Relaxed surfaces of HfZrSb (I4/mmm)

Miller indices refer to the conventional cell with roughly a = 4.1 Å, c = 15.8 Å. A slab's termination, or an adsorbate's site, needn't be the most stable one. Unless it was free, the lattice is the bulk crystal's, which may come from another functional.

A (001) slab with F added as an adsorbate (1 F, 16 Hf, 16 Sb and 16 Zr atoms), relaxed in r2SCAN with the first 24 atoms held:
49
Lattice="8.2258 0 0 0 8.2258 0 0 0 28.5057" pbc="T T F"
Zr 0 0 6.673
Zr 4.113 0 6.673
Zr 0 4.113 6.673
Zr 4.113 4.113 6.673
Sb 2.056 2.056 6.768
Sb 6.169 2.056 6.768
Sb 2.056 6.169 6.768
Sb 6.169 6.169 6.768
Hf 2.056 0 9.041
Hf 6.169 0 9.041
Hf 0 2.056 9.041
Hf 4.113 2.056 9.041
Hf 2.056 4.113 9.041
Hf 6.169 4.113 9.041
Hf 0 6.169 9.041
Hf 4.113 6.169 9.041
Sb 2.056 2.056 11.228
Sb 6.169 2.056 11.228
Sb 2.056 6.169 11.228
Sb 6.169 6.169 11.228
Zr 0 0 11.83
Zr 4.113 0 11.83
Zr 0 4.113 11.83
Zr 4.113 4.113 11.83
Zr 2.056 2.056 14.185
Zr 6.169 2.056 14.163
Zr 2.056 6.169 14.163
Zr 6.169 6.169 14.171
Sb 4.114 4.114 14.783
Sb 8.224 4.114 14.783
Sb 4.114 8.224 14.783
Sb 8.224 8.224 14.783
Hf 2.056 0.001 16.969
Hf 6.169 0.007 16.97
Hf 0.001 2.056 16.969
Hf 4.112 2.056 16.969
Hf 2.056 4.112 16.969
Hf 6.169 4.106 16.97
Hf 0.007 6.169 16.97
Hf 4.106 6.169 16.97
Sb 0.015 0.015 19.223
Sb 4.098 0.015 19.223
Sb 0.015 4.098 19.223
Sb 4.098 4.098 19.223
Zr 6.169 6.169 19.341
Zr 6.169 2.056 19.368
Zr 2.056 6.169 19.368
Zr 2.056 2.056 19.783
F 2.056 2.056 21.712

A (001) slab with F added as an adsorbate (1 F, 16 Hf, 16 Sb and 16 Zr atoms), relaxed in r2SCAN with the first 24 atoms held:
49
Lattice="8.2258 0 0 0 8.2258 0 0 0 28.5057" pbc="T T F"
Zr 0 0 6.673
Zr 4.113 0 6.673
Zr 0 4.113 6.673
Zr 4.113 4.113 6.673
Sb 2.056 2.056 6.768
Sb 6.169 2.056 6.768
Sb 2.056 6.169 6.768
Sb 6.169 6.169 6.768
Hf 2.056 0 9.041
Hf 6.169 0 9.041
Hf 0 2.056 9.041
Hf 4.113 2.056 9.041
Hf 2.056 4.113 9.041
Hf 6.169 4.113 9.041
Hf 0 6.169 9.041
Hf 4.113 6.169 9.041
Sb 2.056 2.056 11.228
Sb 6.169 2.056 11.228
Sb 2.056 6.169 11.228
Sb 6.169 6.169 11.228
Zr 0 0 11.83
Zr 4.113 0 11.83
Zr 0 4.113 11.83
Zr 4.113 4.113 11.83
Zr 2.105 2.056 14.178
Zr 6.121 2.056 14.178
Zr 2.006 6.169 14.167
Zr 6.22 6.169 14.167
Sb 0 0.056 14.782
Sb 0 4.057 14.782
Sb 4.113 4.154 14.78
Sb 4.113 8.185 14.78
Hf 0 6.169 16.809
Hf 4.113 2.056 16.925
Hf 2.083 0.007 16.963
Hf 6.143 0.007 16.963
Hf 2.083 4.106 16.963
Hf 6.143 4.106 16.963
Hf 0 2.056 17.085
Hf 4.113 6.169 17.051
Sb 0 4.348 19.078
Sb 0 7.99 19.078
Sb 4.113 0.199 19.281
Sb 4.113 3.914 19.281
Zr 2.237 6.169 19.373
Zr 5.989 6.169 19.373
Zr 1.701 2.056 19.624
Zr 6.525 2.056 19.624
F 0 2.056 21.06

A (001) slab (16 Hf, 16 Sb and 16 Zr atoms), relaxed in r2SCAN with the first 24 atoms held:
48
Lattice="8.2258 0 0 0 8.2258 0 0 0 28.5057" pbc="T T F"
Zr 0 0 6.673
Zr 4.113 0 6.673
Zr 0 4.113 6.673
Zr 4.113 4.113 6.673
Sb 2.056 2.056 6.768
Sb 6.169 2.056 6.768
Sb 2.056 6.169 6.768
Sb 6.169 6.169 6.768
Hf 2.056 0 9.041
Hf 6.169 0 9.041
Hf 0 2.056 9.041
Hf 4.113 2.056 9.041
Hf 2.056 4.113 9.041
Hf 6.169 4.113 9.041
Hf 0 6.169 9.041
Hf 4.113 6.169 9.041
Sb 2.056 2.056 11.228
Sb 6.169 2.056 11.228
Sb 2.056 6.169 11.228
Sb 6.169 6.169 11.228
Zr 0 0 11.83
Zr 4.113 0 11.83
Zr 0 4.113 11.83
Zr 4.113 4.113 11.83
Zr 2.056 2.056 14.175
Zr 6.169 2.056 14.175
Zr 2.056 6.169 14.175
Zr 6.169 6.169 14.175
Sb 0 0 14.781
Sb 4.113 0 14.781
Sb 0 4.113 14.781
Sb 4.113 4.113 14.781
Hf 2.056 0 16.971
Hf 0 2.056 16.971
Hf 4.113 2.056 16.971
Hf 2.056 4.113 16.971
Hf 6.169 4.114 16.971
Hf 4.114 6.169 16.971
Hf 8.225 6.169 16.971
Hf 6.169 8.225 16.971
Sb 0.001 0.001 19.247
Sb 4.112 0.001 19.247
Sb 0.001 4.112 19.247
Sb 4.112 4.112 19.247
Zr 2.056 2.056 19.337
Zr 6.169 2.056 19.334
Zr 2.056 6.169 19.334
Zr 6.169 6.169 19.332
